Relaxed surfaces of Hf5B8Pb2 (P-6m2)

Miller indices refer to the conventional cell with roughly a = 3.2 Å, c = 22.5 Å. A slab's termination, or an adsorbate's site, needn't be the most stable one. Unless it was free, the lattice is the bulk crystal's, which may come from another functional.

A (0001) slab (8 B, 5 Hf and 2 Pb atoms), relaxed in r2SCAN:
15
Lattice="3.1754 0 0 -1.5877 2.75 0 0 0 34.0735" pbc="T T F"
Pb 0 1.833 7.474
Hf 0 0 10.186
B 1.588 0.917 11.837
B 0 1.833 11.849
Hf 0 0 13.576
B 1.588 0.917 15.309
B 0 1.833 15.311
Hf 0 0 17.037
B 1.588 0.917 18.765
B 0 1.833 18.763
Hf 0 0 20.497
B 1.588 0.917 22.236
B 0 1.833 22.224
Hf 0 0 23.888
Pb 0 1.833 26.6

A (11-20) slab (56 B, 35 Hf and 14 Pb atoms), relaxed in r2SCAN:
105
Lattice="5.5 0 0 0 22.6163 0 0 0 24.5262" pbc="T T F"
Pb 1.861 9.554 7.159
Pb 1.861 13.062 7.159
Hf 0.02 6.531 7.379
Hf 0.02 16.086 7.379
Hf 5.493 0 7.5
Hf 5.495 3.379 7.514
Hf 5.495 19.237 7.514
B 1.869 1.713 7.614
B 3.612 1.716 7.613
B 1.856 5.119 7.577
B 3.637 5.139 7.568
B 1.856 17.497 7.577
B 3.637 17.477 7.568
B 1.869 20.903 7.614
B 3.612 20.901 7.613
Pb 4.7 9.245 8.645
Pb 4.7 13.371 8.645
Hf 2.729 6.821 9.025
Hf 2.729 15.796 9.025
Hf 2.74 0 9.104
B 0.899 1.701 9.11
B 4.581 1.701 9.109
Hf 2.74 3.44 9.094
B 0.901 5.138 9.106
B 4.577 5.13 9.1
B 0.901 17.478 9.106
B 4.577 17.486 9.1
Hf 2.74 19.176 9.094
B 0.899 20.915 9.11
B 4.581 20.916 9.109
Pb 1.884 9.592 10.455
Pb 1.884 13.024 10.455
Hf 5.488 0 10.701
B 1.816 1.72 10.695
B 3.661 1.722 10.696
Hf 5.487 3.456 10.705
B 1.816 5.201 10.68
B 3.651 5.214 10.678
Hf 5.483 6.843 10.652
Hf 5.483 15.774 10.652
B 1.816 17.415 10.68
B 3.651 17.403 10.678
Hf 5.487 19.161 10.705
B 1.816 20.896 10.695
B 3.661 20.894 10.696
Hf 2.738 0 12.263
B 0.911 1.721 12.263
B 4.565 1.719 12.263
Hf 2.735 3.474 12.263
B 0.902 5.216 12.263
B 4.559 5.207 12.263
Hf 2.717 6.903 12.263
Pb 4.682 9.524 12.263
Pb 4.682 13.092 12.263
Hf 2.717 15.713 12.263
B 0.902 17.4 12.263
B 4.559 17.41 12.263
Hf 2.735 19.142 12.263
B 0.911 20.895 12.263
B 4.565 20.897 12.263
Hf 5.488 0 13.825
B 1.816 1.72 13.831
B 3.661 1.722 13.831
Hf 5.487 3.456 13.821
B 1.816 5.201 13.846
B 3.651 5.214 13.848
B 1.816 17.415 13.846
B 3.651 17.403 13.848
Hf 5.487 19.161 13.821
B 1.816 20.896 13.831
B 3.661 20.894 13.831
Hf 5.483 6.843 13.874
Hf 5.483 15.774 13.874
Pb 1.884 9.592 14.071
Pb 1.884 13.024 14.071
Hf 2.74 0 15.422
B 0.899 1.701 15.416
B 4.581 1.701 15.418
Hf 2.74 3.44 15.432
B 0.901 5.138 15.42
B 4.577 5.13 15.426
B 0.901 17.478 15.42
B 4.577 17.486 15.426
Hf 2.74 19.176 15.432
B 0.899 20.915 15.416
B 4.581 20.916 15.418
Hf 2.729 6.821 15.501
Hf 2.729 15.796 15.501
Pb 4.7 9.245 15.882
Pb 4.7 13.371 15.882
B 1.869 1.713 16.912
B 3.612 1.716 16.913
B 1.856 5.119 16.949
B 1.856 17.497 16.949
B 1.869 20.903 16.912
B 3.612 20.901 16.913
Hf 5.493 0 17.026
Hf 5.495 3.379 17.012
B 3.637 5.139 16.958
B 3.637 17.477 16.958
Hf 5.495 19.237 17.012
Hf 0.02 6.531 17.147
Hf 0.02 16.086 17.147
Pb 1.861 9.554 17.368
Pb 1.861 13.062 17.368

A (11-23) slab (56 B, 35 Hf and 14 Pb atoms), relaxed in r2SCAN with the first 45 atoms held:
105
Lattice="5.5 0 0 2.75 23.1124 0 0 0 28.2525" pbc="T T F"
Hf 5.5 18.087 11.859
B 1.833 3.771 12.089
B 3.667 3.779 12.09
Pb 4.583 11.817 12.161
B 3.667 19.783 12.216
B 7.333 19.784 12.216
Hf 5.5 5.401 12.432
Hf 5.5 21.476 12.573
Hf 2.75 14.439 12.713
B 0.917 0.057 12.929
B 4.583 0.056 12.929
Pb 1.833 8.023 12.984
B 4.583 16.069 13.056
B 6.417 16.062 13.055
Hf 2.75 1.754 13.286
Hf 2.75 17.76 13.412
B 4.583 3.444 13.643
B 0.917 3.452 13.644
Pb 1.833 11.49 13.714
B 4.583 19.457 13.77
B 6.417 19.456 13.77
Hf 2.75 5.074 13.986
Hf 2.75 21.149 14.126
Hf 5.5 14.112 14.267
Pb 4.583 7.696 14.538
B 4.583 22.842 14.483
B 6.417 22.843 14.483
B 3.667 15.734 14.608
B 7.333 15.742 14.61
Hf 5.5 1.426 14.84
Hf 5.5 17.432 14.966
B 1.833 3.117 15.196
B 3.667 3.124 15.198
Pb 4.583 11.163 15.268
B 3.667 19.129 15.323
B 7.333 19.13 15.323
Hf 5.5 4.747 15.539
Hf 5.5 20.822 15.68
Hf 2.75 13.785 15.82
B 3.667 22.515 16.036
B 7.333 22.514 16.036
Pb 1.833 7.369 16.092
B 4.583 15.415 16.164
B 6.417 15.407 16.162
Hf 2.75 1.099 16.394
Pb 1.897 13.292 7.037
Hf 5.526 15.819 7.97
Pb 4.677 12.897 8.544
B 3.644 17.145 8.461
B 7.364 17.154 8.48
Hf 5.507 18.852 8.762
B 3.623 20.454 9.21
B 7.38 20.458 9.21
Hf 2.743 15.194 9.54
Hf 5.505 22.157 9.454
B 0.872 0.706 9.92
B 4.631 0.704 9.919
B 4.589 16.805 9.957
B 6.414 16.792 9.964
Hf 2.756 2.387 10.175
Pb 1.845 12.182 10.248
Hf 2.753 18.464 10.306
B 0.892 4.108 10.604
B 4.607 4.09 10.606
B 4.592 20.152 10.673
B 6.411 20.151 10.675
Hf 2.767 5.539 10.772
Hf 2.751 21.824 11.019
Hf 5.5 14.794 11.125
Pb 4.463 8.318 11.321
B 1.844 0.378 11.373
B 3.659 0.379 11.376
B 3.668 16.394 11.495
B 7.33 16.409 11.505
Hf 5.501 2.098 11.714
Hf 2.751 17.088 16.539
B 4.58 2.777 16.748
B 0.918 2.792 16.758
Pb 1.713 10.868 16.931
B 4.594 18.808 16.879
B 6.409 18.807 16.877
Hf 2.751 4.392 17.128
Hf 2.751 20.474 17.233
Hf 5.517 13.647 17.48
B 1.857 15.096 17.647
B 3.642 15.078 17.648
B 4.592 22.147 17.58
B 6.411 22.147 17.577
Hf 5.503 0.722 17.947
Pb 4.595 7.004 18.005
Hf 5.506 16.799 18.078
B 1.839 2.381 18.295
B 3.664 2.394 18.289
B 3.622 18.48 18.332
B 7.381 18.482 18.334
Hf 5.493 3.992 18.712
Hf 5.505 20.141 18.799
B 3.623 21.845 19.043
B 7.38 21.84 19.042
Hf 2.757 0.334 19.49
Pb 1.927 6.289 19.709
B 0.894 2.041 19.792
B 4.614 2.032 19.772
Hf 2.776 3.367 20.283
Pb 4.647 5.894 21.215

A (11-21) slab (56 B, 35 Hf and 14 Pb atoms), relaxed in r2SCAN:
105
Lattice="5.5 0 0 2.75 22.672 0 0 0 25.8385" pbc="T T F"
Pb 1.883 13.392 7.046
Hf 5.527 16.073 7.572
B 3.634 17.468 7.858
B 7.353 17.488 7.874
Hf 5.496 19.209 7.932
B 3.613 20.864 8.16
B 7.371 20.868 8.158
Hf 5.495 22.582 8.17
B 0.864 1.612 8.411
B 4.621 1.608 8.41
Hf 2.746 3.283 8.433
Hf 2.776 6.441 8.542
Pb 4.615 9.388 8.504
Pb 4.661 13.185 8.539
B 0.887 5.029 8.617
B 4.605 5.007 8.629
Hf 2.734 15.68 9.184
B 4.579 17.345 9.386
B 6.403 17.338 9.395
Hf 2.743 19.038 9.509
B 4.583 20.767 9.648
B 6.4 20.766 9.65
Hf 2.741 22.465 9.77
B 1.834 1.487 9.898
B 3.65 1.489 9.9
Hf 5.493 3.223 10.014
Pb 1.935 9.096 9.983
B 1.83 4.909 10.145
B 3.652 4.918 10.154
Hf 5.484 6.596 10.192
Pb 1.879 12.807 10.362
Hf 5.483 15.507 10.806
B 3.653 17.143 10.957
B 7.316 17.161 10.962
Hf 5.487 18.896 11.113
B 3.663 20.626 11.231
B 7.317 20.628 11.23
Hf 5.491 22.344 11.362
B 0.913 1.39 11.484
B 4.567 1.388 11.483
Hf 2.738 3.12 11.621
B 0.902 4.876 11.729
B 4.567 4.86 11.73
Hf 2.729 6.505 11.818
Pb 4.625 9.216 11.824
Pb 4.668 12.71 12.189
Hf 2.715 15.341 12.404
B 4.563 17.032 12.534
B 6.402 17.022 12.533
Hf 2.738 18.763 12.663
B 4.567 20.512 12.793
B 6.412 20.51 12.792
Hf 2.74 22.227 12.919
B 1.817 1.271 13.046
B 3.662 1.273 13.046
Hf 5.488 3.02 13.175
B 1.813 4.751 13.305
B 3.652 4.761 13.305
Hf 5.465 6.441 13.434
Pb 1.918 9.072 13.649
Pb 1.876 12.566 14.015
Hf 5.479 15.277 14.02
B 3.652 16.907 14.11
B 7.317 16.923 14.109
Hf 5.488 18.662 14.217
B 3.663 20.393 14.355
B 7.317 20.394 14.355
Hf 5.491 22.11 14.477
B 0.913 1.156 14.608
B 4.567 1.154 14.609
Hf 2.737 2.887 14.726
B 0.903 4.639 14.881
B 4.566 4.622 14.877
Hf 2.733 6.275 15.033
Pb 4.629 8.976 15.477
Hf 2.734 15.186 15.647
B 4.58 16.873 15.694
B 6.402 16.865 15.684
Hf 2.743 18.559 15.825
Pb 4.685 12.687 15.856
B 4.584 20.295 15.94
B 6.4 20.294 15.938
Hf 2.741 21.989 16.069
B 1.833 1.016 16.191
B 3.65 1.017 16.189
Hf 5.493 2.745 16.33
B 3.653 4.445 16.443
B 1.829 4.438 16.453
Hf 5.484 6.102 16.655
B 3.637 16.753 17.221
B 7.355 16.775 17.21
Pb 1.911 8.598 17.299
Pb 1.865 12.395 17.334
Hf 5.526 15.341 17.296
Hf 5.496 18.499 17.405
B 3.614 20.17 17.427
B 7.371 20.175 17.428
B 0.863 0.918 17.679
B 4.621 0.914 17.681
Hf 5.495 21.872 17.669
Hf 2.746 2.573 17.906
B 0.884 4.315 17.98
B 4.603 4.294 17.965
Hf 2.777 5.709 18.267
Pb 4.633 8.391 18.793

A (11-22) slab (56 B, 35 Hf and 14 Pb atoms), relaxed in r2SCAN with the first 41 atoms held:
105
Lattice="5.5 0 0 0 22.8381 0 0 0 27.0857" pbc="T T F"
Hf 2.75 6.128 11.352
Hf 0 18.525 11.489
Pb 4.583 8.782 11.724
B 1.833 20.242 11.73
B 3.667 20.241 11.73
Hf 0 21.955 11.971
B 1.833 0.83 12.211
B 3.667 0.831 12.211
Pb 4.583 12.29 12.217
Hf 0 2.547 12.452
Hf 2.75 14.944 12.589
B 1.833 4.258 12.692
B 3.667 4.266 12.693
B 0.917 16.586 12.82
B 4.583 16.593 12.821
Hf 0 5.908 12.924
Hf 2.75 18.304 13.061
Pb 1.833 8.561 13.297
B 0.917 20.021 13.302
B 4.583 20.022 13.302
Hf 2.75 21.734 13.543
B 0.917 0.61 13.783
B 4.583 0.609 13.783
Pb 1.833 12.069 13.789
Hf 2.75 2.326 14.024
Hf 0 14.723 14.162
B 0.917 4.045 14.266
B 4.583 4.037 14.265
B 1.833 16.373 14.393
B 3.667 16.365 14.392
Hf 2.75 5.687 14.496
Hf 0 18.083 14.633
Pb 4.583 8.34 14.869
B 1.833 19.801 14.875
B 3.667 19.8 14.875
Hf 0 21.514 15.115
B 1.833 0.388 15.356
B 3.667 0.389 15.356
Pb 4.583 11.849 15.361
Hf 0 2.106 15.597
Hf 2.75 14.502 15.734
Pb 1.872 13.296 7.011
Hf 0.033 15.978 7.775
B 1.864 17.347 8.185
B 3.641 17.327 8.164
Hf 0.007 19.064 8.349
Pb 4.669 13.127 8.53
B 1.88 20.701 8.685
B 3.623 20.695 8.686
Hf 0.006 22.414 8.811
B 1.882 1.264 9.163
B 3.623 1.266 9.164
Hf 0.008 2.958 9.308
Hf 2.742 15.453 9.374
B 1.858 4.687 9.631
B 3.645 4.707 9.629
Hf 0.022 6.139 9.701
B 0.915 17.094 9.691
B 4.589 17.105 9.684
Hf 2.753 18.784 9.916
Pb 1.715 8.968 10.053
B 0.911 20.497 10.167
B 4.592 20.498 10.165
Pb 1.808 12.44 10.259
Hf 2.752 22.192 10.396
B 0.91 1.04 10.639
B 4.594 1.039 10.637
Hf 2.753 2.774 10.861
Hf 5.493 15.18 10.991
B 4.591 4.445 11.133
B 0.914 4.45 11.139
B 1.829 16.819 11.248
B 3.668 16.807 11.241
B 1.829 3.811 15.837
B 3.668 3.824 15.844
B 0.914 16.18 15.947
B 4.591 16.186 15.953
Hf 5.493 5.451 16.095
Hf 2.753 17.856 16.224
B 0.91 19.591 16.447
B 4.594 19.592 16.449
Hf 2.752 21.277 16.69
Pb 1.808 8.191 16.826
B 0.911 0.133 16.919
B 4.592 0.132 16.921
Pb 1.715 11.663 17.032
Hf 2.753 1.847 17.17
B 0.915 3.537 17.395
B 4.589 3.526 17.402
Hf 0.022 14.492 17.385
B 1.858 15.944 17.454
B 3.645 15.924 17.457
Hf 2.742 5.177 17.712
Hf 0.008 17.673 17.777
B 1.882 19.366 17.923
B 3.623 19.365 17.922
Hf 0.006 21.055 18.274
B 1.88 22.768 18.401
B 3.623 22.773 18.399
Pb 4.669 7.503 18.556
Hf 0.007 1.567 18.736
B 1.864 3.284 18.9
B 3.641 3.304 18.922
Hf 0.033 4.653 19.31
Pb 1.872 7.335 20.075

A (11-23) slab (56 B, 35 Hf and 14 Pb atoms), relaxed in r2SCAN:
105
Lattice="5.5 0 0 2.75 23.1124 0 0 0 25.7494" pbc="T T F"
Pb 4.655 13.012 7.267
Hf 5.495 18.944 7.6
B 3.633 20.439 7.941
B 7.352 20.436 7.94
B 1.951 4.48 8.019
B 3.563 4.5 8.019
Hf 5.541 5.76 8.009
Hf 5.494 22.194 8.235
Pb 1.892 8.79 8.333
Hf 2.776 15.415 8.265
B 0.863 0.725 8.707
B 4.619 0.721 8.703
Pb 1.877 12.446 8.724
B 4.597 16.917 8.717
B 6.393 16.906 8.705
Hf 2.745 2.377 8.941
Hf 2.742 18.495 9.081
B 0.914 4.12 9.402
B 4.574 4.111 9.389
B 4.581 20.18 9.447
B 6.403 20.177 9.448
Hf 5.494 14.905 9.731
Hf 2.736 5.827 9.78
Pb 4.753 8.214 9.756
Hf 2.741 21.829 9.754
B 1.827 0.394 10.167
B 3.654 0.397 10.169
B 3.661 16.48 10.213
B 7.325 16.485 10.207
Hf 5.488 2.09 10.53
Pb 4.627 11.894 10.491
Hf 5.493 18.149 10.624
B 1.825 3.794 10.92
B 3.648 3.81 10.923
B 3.661 19.817 10.986
B 7.321 19.819 10.986
Hf 5.478 5.416 11.276
Hf 2.735 14.476 11.319
Hf 5.49 21.491 11.347
B 0.912 0.056 11.707
B 4.568 0.055 11.706
Pb 1.855 8.148 11.678
B 4.568 16.088 11.743
B 6.403 16.077 11.74
Hf 2.737 1.766 12.079
Hf 2.737 17.772 12.146
Pb 1.905 11.54 12.294
B 0.901 3.468 12.471
B 4.565 3.461 12.467
B 4.569 19.474 12.518
B 6.41 19.473 12.518
Hf 2.712 5.112 12.874
Hf 5.462 14.074 12.875
Hf 2.74 21.149 12.875
B 4.569 22.825 13.232
B 6.41 22.825 13.232
B 3.651 15.718 13.278
B 7.315 15.725 13.282
Pb 4.655 7.646 13.456
Hf 5.487 1.414 13.603
Hf 5.487 17.42 13.671
B 1.818 3.098 14.006
B 3.653 3.109 14.01
B 3.662 19.13 14.043
B 7.318 19.131 14.044
Pb 4.605 11.038 14.072
Hf 5.485 4.71 14.431
Hf 5.49 20.807 14.403
Hf 2.728 13.77 14.473
B 4.575 15.392 14.829
B 6.397 15.376 14.826
B 3.661 22.481 14.764
B 7.321 22.48 14.764
Hf 2.743 1.037 15.125
Hf 2.738 17.096 15.22
Pb 1.877 7.292 15.259
B 0.911 2.706 15.536
B 4.575 2.701 15.542
B 4.576 18.792 15.583
B 6.404 18.789 15.58
Hf 2.744 4.281 16.018
Pb 2.003 10.972 15.993
Hf 5.486 13.359 15.969
Hf 2.741 20.47 15.995
B 3.664 15.066 16.347
B 4.581 22.119 16.303
B 6.403 22.121 16.302
B 1.824 15.075 16.36
Hf 5.492 0.692 16.668
Hf 5.495 16.809 16.808
B 1.847 2.269 17.033
B 3.643 2.28 17.044
Pb 4.627 6.74 17.026
B 3.613 18.461 17.042
B 7.369 18.465 17.046
Pb 4.642 10.396 17.417
Hf 5.526 3.771 17.484
Hf 5.494 20.104 17.515
Hf 2.791 13.426 17.74
B 4.701 14.706 17.731
B 6.313 14.686 17.731
B 3.633 21.86 17.808
B 7.352 21.862 17.81
Hf 2.745 0.242 18.149
Pb 1.905 6.174 18.483

A (10-13) slab (32 B, 20 Hf and 8 Pb atoms), relaxed in r2SCAN with the first 23 atoms held:
60
Lattice="3.1754 0 0 1.5877 24.074 0 0 0 25.1245" pbc="T T F"
Hf 1.588 3.615 11.037
B 3.175 22.244 11.002
B 1.588 14.792 11.211
B 3.175 1.736 11.327
Hf 1.588 20.304 11.271
Pb 1.588 10.089 11.447
Hf 3.175 12.92 11.504
B 3.175 18.366 11.539
B 1.588 1.429 12.191
B 1.588 18.05 12.4
Hf 1.588 23.559 12.458
Hf 3.175 16.108 12.667
B 3.175 21.615 12.724
Pb 3.175 5.818 12.816
B 1.588 14.171 12.936
Hf 3.175 2.672 13.62
B 1.588 21.302 13.586
B 3.175 13.849 13.795
B 1.588 0.793 13.911
Hf 3.175 19.362 13.854
Pb 3.175 9.146 14.03
Hf 1.588 11.978 14.088
B 1.588 17.423 14.122
Pb 3.175 7.086 6.905
Hf 3.175 17.884 7.629
B 1.588 16.134 7.905
B 3.175 23.293 7.874
Hf 3.175 4.278 8.287
B 1.588 23.125 8.357
Pb 3.175 11.151 8.538
B 3.175 15.718 8.578
Hf 3.175 21.152 8.747
B 1.588 2.695 8.861
Hf 1.588 13.893 8.965
B 1.588 19.252 8.978
B 3.175 2.351 9.612
Pb 1.588 6.674 9.83
B 3.175 18.935 9.824
Hf 1.588 0.423 9.869
B 1.588 22.536 10.14
Hf 1.588 17.049 10.151
B 3.175 15.105 10.375
B 3.175 0.481 14.745
B 3.175 17.122 14.983
Hf 3.175 22.617 14.978
Hf 1.588 15.155 15.267
B 1.588 20.728 15.301
B 3.175 13.226 15.516
Pb 1.588 4.739 15.748
Hf 1.588 1.676 16.143
B 3.175 20.414 16.147
B 1.588 12.833 16.268
Hf 1.588 18.508 16.376
B 1.588 23.95 16.56
Hf 3.175 11.195 16.709
B 3.175 16.534 16.77
Pb 1.588 8.375 16.972
B 3.175 23.533 17.225
B 1.588 16.368 17.254
Hf 1.588 21.776 17.498

A (10-11) slab (32 B, 20 Hf and 8 Pb atoms), relaxed in r2SCAN with the first 22 atoms held:
60
Lattice="3.1754 0 0 1.5877 22.7829 0 0 0 25.6783" pbc="T T F"
B 1.588 20.623 10.931
Hf 1.588 6.475 11.058
B 3.175 1.274 11.349
B 3.175 17.069 11.422
B 3.175 4.711 11.766
B 3.175 20.512 11.841
Hf 1.588 15.312 12.132
B 1.588 1.165 12.259
Pb 3.175 9.024 12.291
Hf 1.588 18.68 12.542
B 1.588 4.608 12.677
Pb 3.175 12.541 12.719
Hf 1.588 22.119 12.96
B 3.175 16.855 13.243
Hf 3.175 2.775 13.378
B 3.175 20.292 13.661
Hf 3.175 6.143 13.787
B 1.588 0.942 14.078
B 1.588 16.737 14.152
B 1.588 4.379 14.496
B 1.588 20.18 14.571
Hf 3.175 14.98 14.862
Hf 1.588 22.754 7.637
Hf 3.175 3.416 8.042
B 3.175 17.401 8.157
Hf 3.175 6.654 8.349
B 3.175 21.12 8.304
B 1.588 1.605 8.654
B 1.588 17.358 8.653
B 1.588 4.992 9.085
Pb 1.588 9.222 9.129
B 1.588 20.894 9.091
B 3.175 1.49 9.547
Hf 3.175 15.548 9.482
Pb 1.588 12.838 9.726
Hf 3.175 19.064 9.788
B 3.175 4.901 9.979
Hf 3.175 22.479 10.291
B 1.588 17.171 10.519
Hf 1.588 3.097 10.675
B 3.175 0.813 14.982
Pb 1.588 8.723 15.248
Hf 3.175 18.329 15.203
B 3.175 4.315 15.406
Hf 3.175 21.718 15.685
Pb 1.588 12.244 15.802
B 1.588 16.561 15.953
Hf 1.588 2.466 16.084
B 1.588 19.929 16.408
Hf 1.588 5.911 16.531
B 3.175 16.453 16.838
B 3.175 0.569 16.852
B 3.175 19.719 17.193
B 3.175 4.107 17.278
B 1.588 0.52 17.373
Hf 1.588 14.8 17.626
B 1.588 4.021 17.788
Hf 1.588 18.08 17.865
Pb 3.175 8.319 18.146
Pb 3.175 12.244 18.794

A (10-12) slab (32 B, 20 Hf and 8 Pb atoms), relaxed in r2SCAN with the first 23 atoms held:
60
Lattice="3.1754 0 0 0 23.2755 0 0 0 25.4405" pbc="T T F"
B 1.588 0.598 10.742
B 1.588 16.715 10.888
Hf 0 21.976 11.224
B 1.588 3.969 11.562
Pb 0 8.4 11.696
B 1.588 20.079 11.706
B 0 16.491 11.777
Hf 0 2.066 12.042
Hf 1.588 14.663 12.276
B 1.588 0.164 12.523
Pb 0 11.843 12.533
B 0 19.861 12.596
Hf 0 5.363 12.844
Hf 1.588 17.96 13.077
B 1.588 3.528 13.341
B 0 23.224 13.414
B 0 16.065 13.56
Hf 1.588 21.326 13.896
B 0 3.319 14.234
Pb 1.588 7.75 14.368
B 1.588 15.841 14.449
B 0 19.429 14.378
Hf 1.588 1.416 14.714
Hf 0 6.44 7.479
Hf 1.588 19.208 7.867
B 1.588 4.927 8.138
B 0 1.113 8.214
B 0 17.487 8.331
Pb 1.588 8.961 8.526
Hf 1.588 22.697 8.559
B 0 4.597 8.903
B 1.588 17.145 9.049
B 0 20.726 9.048
Hf 1.588 2.658 9.3
Pb 1.588 12.595 9.591
Hf 0 15.369 9.631
B 0 0.812 9.914
B 1.588 20.503 9.923
Hf 1.588 6.047 10.212
Hf 0 18.633 10.466
B 0 4.164 10.659
Hf 0 13.958 14.888
B 0 22.833 15.156
B 1.588 19.239 15.287
Hf 1.588 4.683 15.544
Pb 1.588 11.18 15.633
Hf 0 17.263 15.722
B 1.588 22.646 16.013
B 0 2.878 16.086
B 1.588 15.388 16.196
Hf 0 20.831 16.656
B 1.588 2.562 16.807
B 0 15.081 16.969
B 1.588 18.787 17.115
Pb 0 7.033 17.222
Hf 0 0.765 17.38
B 0 18.647 17.578
Hf 1.588 13.573 17.691
B 1.588 22.311 17.71
Pb 0 10.844 18.594
